Relaxed surfaces of MgHf2N3 (P-3m1)

Miller indices refer to the conventional cell with roughly a = 3.2 Å, c = 7.8 Å. A slab's termination, or an adsorbate's site, needn't be the most stable one. Unless it was free, the lattice is the bulk crystal's, which may come from another functional.

A (10-12) slab (10 Hf, 5 Mg and 15 N atoms), relaxed in r2SCAN:
30
Lattice="3.177 0 0 0 9.5181 0 0 0 24.0275" pbc="T T F"
N 1.589 1.576 7.495
N 1.589 4.657 7.512
N 1.589 7.985 7.546
Hf 0 3.245 7.624
Mg 0 6.272 7.608
Hf 0 9.473 7.602
N 0 3.126 9.696
N 0 9.503 9.708
Hf 1.589 1.578 9.817
Mg 1.589 4.758 9.806
N 0 6.341 9.805
Hf 1.589 7.87 9.78
Hf 0 0.002 12.001
N 1.589 1.567 11.996
Mg 0 3.155 12.014
N 1.589 4.744 12.032
Hf 0 6.308 12.026
N 1.589 7.914 12.014
Mg 1.589 1.552 14.222
Hf 1.589 4.733 14.21
Hf 1.589 7.959 14.248
N 0 9.488 14.222
N 0 3.185 14.332
N 0 6.326 14.32
Mg 0 0.039 16.42
Hf 0 3.065 16.404
Hf 0 6.356 16.425
N 1.589 1.653 16.516
N 1.589 4.735 16.532
N 1.589 7.844 16.481

A (10-13) slab (24 Hf, 12 Mg and 36 N atoms), relaxed in r2SCAN:
72
Lattice="3.177 0 0 0 22.6668 0 0 0 26.3124" pbc="T T F"
Mg 0 0.218 7.518
N 1.589 1.678 7.85
N 0 13.183 7.919
Hf 1.589 14.435 8.151
Hf 0 3.139 8.252
N 1.589 4.718 8.459
N 0 16.097 8.451
Hf 0 6.288 8.936
Hf 1.589 17.659 8.873
N 1.589 7.681 9.108
N 0 19.035 9.083
Mg 1.589 20.598 9.381
Mg 0 9.198 9.477
N 1.589 10.817 9.738
N 0 22.235 9.676
Hf 0 12.253 9.776
Hf 1.589 1.113 10.01
N 1.589 14.01 10.233
N 0 2.699 10.311
Hf 1.589 4.209 10.737
Hf 0 15.57 10.696
N 1.589 17.065 10.876
N 0 5.763 10.951
Mg 0 18.703 11.305
Mg 1.589 7.338 11.359
N 1.589 20.251 11.62
N 0 8.875 11.678
Hf 0 21.741 11.847
Hf 1.589 10.412 11.913
N 0 12.002 12.103
N 1.589 0.625 12.254
Hf 0 2.238 12.517
Hf 1.589 13.498 12.497
N 0 15.069 12.745
N 1.589 3.764 12.875
Mg 1.589 16.658 13.136
Mg 0 5.319 13.176
N 0 18.213 13.437
N 1.589 6.908 13.567
Hf 0 8.479 13.815
Hf 1.589 19.739 13.795
N 0 21.352 14.058
N 1.589 9.975 14.209
Hf 0 11.565 14.399
Hf 1.589 0.236 14.466
N 1.589 13.102 14.635
N 0 1.726 14.692
Mg 1.589 3.274 15.007
Mg 0 14.639 14.953
N 0 4.912 15.437
N 1.589 16.214 15.361
Hf 1.589 6.406 15.617
Hf 0 17.768 15.575
N 1.589 19.277 16.001
N 0 7.967 16.079
Hf 0 20.864 16.302
Hf 1.589 9.724 16.536
N 0 11.16 16.575
N 1.589 22.408 16.636
Mg 1.589 12.778 16.835
Mg 0 1.379 16.931
N 1.589 2.941 17.229
N 0 14.296 17.205
Hf 0 4.317 17.439
Hf 1.589 15.689 17.376
N 1.589 5.88 17.861
N 0 17.259 17.854
Hf 1.589 18.838 18.06
Hf 0 7.542 18.162
N 1.589 8.794 18.393
N 0 20.299 18.462
Mg 1.589 21.759 18.795

A (10-12) slab (8 Hf, 4 Mg and 12 N atoms), relaxed in RPBE:
24
Lattice="3.2146 0 0 0 9.6418 0 0 0 21.8755" pbc="T T F"
N 1.607 1.604 7.488
N 1.607 4.713 7.494
N 1.607 8.092 7.538
Hf 0 3.293 7.625
Mg 0 6.383 7.612
Hf 0 9.592 7.623
N 0 0.021 9.733
N 0 3.181 9.721
Mg 1.607 4.833 9.799
N 0 6.423 9.835
Hf 1.607 8.026 9.83
Hf 1.607 1.595 9.855
Hf 0 0.004 12.045
N 1.607 1.607 12.04
Hf 0 6.435 12.02
Mg 0 3.198 12.077
N 1.607 8.009 12.143
N 1.607 4.849 12.154
Mg 1.607 1.647 14.264
Hf 1.607 4.737 14.25
Hf 1.607 8.08 14.252
N 0 9.58 14.337
N 0 3.317 14.381
N 0 6.426 14.388

A (10-12) slab with O added as an adsorbate (16 Hf, 8 Mg, 24 N and 1 O atoms), relaxed in RPBE with the first 24 atoms held:
49
Lattice="6.4291 0 0 0 9.6418 0 0 0 21.8755" pbc="T T F"
N 1.607 1.604 6.238
N 4.822 1.604 6.238
N 1.607 4.713 6.244
N 4.822 4.713 6.244
N 1.607 8.092 6.288
N 4.822 8.092 6.288
Hf 0 3.293 6.375
Hf 3.215 3.293 6.375
Mg 0 6.383 6.362
Mg 3.215 6.383 6.362
Hf 0 9.592 6.373
Hf 3.215 9.592 6.373
N 0 0.021 8.483
N 3.215 0.021 8.483
N 0 3.181 8.471
N 3.215 3.181 8.471
Mg 1.607 4.833 8.549
Mg 4.822 4.833 8.549
Hf 1.607 1.595 8.605
Hf 4.822 1.595 8.605
N 0 6.423 8.585
N 3.215 6.423 8.585
Hf 1.607 8.026 8.58
Hf 4.822 8.026 8.58
N 1.607 1.603 10.802
N 4.822 1.594 10.781
Mg 0.002 3.204 10.846
Mg 3.212 3.204 10.846
Hf 0.015 6.441 10.807
Hf 3.199 6.441 10.807
N 1.607 8.027 10.79
Hf 0.006 0.009 10.854
Hf 3.209 0.009 10.854
N 1.607 4.869 10.913
N 4.822 4.867 10.9
N 4.822 8.009 10.928
Hf 1.607 4.73 13.026
Hf 4.822 4.74 13.012
N 3.244 9.594 13.037
N 6.4 9.593 13.037
Mg 1.607 1.638 13.057
Mg 4.822 1.647 13.072
N 0.001 3.317 13.12
N 3.213 3.317 13.12
N 3.238 6.402 13.084
N 6.406 6.403 13.085
Hf 4.821 8.097 13.051
Hf 1.608 8.083 13.608
O 1.613 8.057 15.409

A (10-12) slab with O added as an adsorbate (16 Hf, 8 Mg, 24 N and 1 O atoms), relaxed in RPBE with the first 24 atoms held:
49
Lattice="6.4291 0 0 0 9.6418 0 0 0 21.8755" pbc="T T F"
N 1.607 1.604 6.238
N 4.822 1.604 6.238
N 1.607 4.713 6.244
N 4.822 4.713 6.244
N 1.607 8.092 6.288
N 4.822 8.092 6.288
Hf 0 3.293 6.375
Hf 3.215 3.293 6.375
Mg 0 6.383 6.362
Mg 3.215 6.383 6.362
Hf 0 9.592 6.373
Hf 3.215 9.592 6.373
N 0 0.021 8.483
N 3.215 0.021 8.483
N 0 3.181 8.471
N 3.215 3.181 8.471
Mg 1.607 4.833 8.549
Mg 4.822 4.833 8.549
Hf 1.607 1.595 8.605
Hf 4.822 1.595 8.605
N 0 6.423 8.585
N 3.215 6.423 8.585
Hf 1.607 8.026 8.58
Hf 4.822 8.026 8.58
Hf 0 0.017 10.844
N 1.614 1.6 10.771
N 4.815 1.601 10.771
Mg 0 3.2 10.81
Mg 3.214 3.208 10.81
Hf 0 6.436 10.804
Hf 3.215 6.462 10.812
N 1.624 4.86 10.875
N 4.805 4.859 10.874
Hf 3.215 9.625 10.85
N 1.602 8.018 10.95
N 4.827 8.018 10.95
N 0.001 0.103 12.899
N 6.428 6.265 12.949
Mg 1.606 1.664 13.016
Mg 4.82 1.666 13.016
Hf 1.602 4.717 12.976
Hf 4.827 4.716 12.975
N 0 3.303 13.099
N 3.214 3.295 13.093
N 3.216 9.543 13.141
N 3.214 6.433 13.162
Hf 1.497 8.1 13.343
Hf 4.94 8.1 13.346
O 0.004 8.03 14.754

A (10-12) slab (16 Hf, 8 Mg and 24 N atoms), relaxed in RPBE with the first 24 atoms held:
48
Lattice="6.4291 0 0 0 9.6418 0 0 0 21.8755" pbc="T T F"
N 1.607 1.604 6.238
N 4.822 1.604 6.238
N 1.607 4.713 6.244
N 4.822 4.713 6.244
N 1.607 8.092 6.288
N 4.822 8.092 6.288
Hf 0 3.293 6.375
Hf 3.215 3.293 6.375
Mg 0 6.383 6.362
Mg 3.215 6.383 6.362
Hf 0 9.592 6.373
Hf 3.215 9.592 6.373
N 0 0.021 8.483
N 3.215 0.021 8.483
N 0 3.181 8.471
N 3.215 3.181 8.471
Mg 1.607 4.833 8.549
Mg 4.822 4.833 8.549
Hf 1.607 1.595 8.605
Hf 4.822 1.595 8.605
N 0 6.423 8.585
N 3.215 6.423 8.585
Hf 1.607 8.026 8.58
Hf 4.822 8.026 8.58
Hf 0 0.008 10.8
Hf 3.215 0.008 10.8
N 1.607 1.605 10.794
N 4.822 1.605 10.794
Mg 0 3.199 10.826
Mg 3.215 3.198 10.826
Hf 0 6.431 10.774
Hf 3.214 6.431 10.774
N 1.607 4.85 10.902
N 4.822 4.85 10.902
N 1.607 8.011 10.894
N 4.822 8.011 10.894
Mg 1.607 1.648 13.019
Mg 4.822 1.649 13.019
Hf 1.607 4.737 13.001
Hf 4.822 4.737 13.001
Hf 1.607 8.076 13.004
Hf 4.822 8.075 13.004
N 0 3.315 13.132
N 3.215 3.315 13.132
N 0 6.424 13.138
N 3.215 6.424 13.138
N 0 9.579 13.089
N 3.214 9.578 13.089
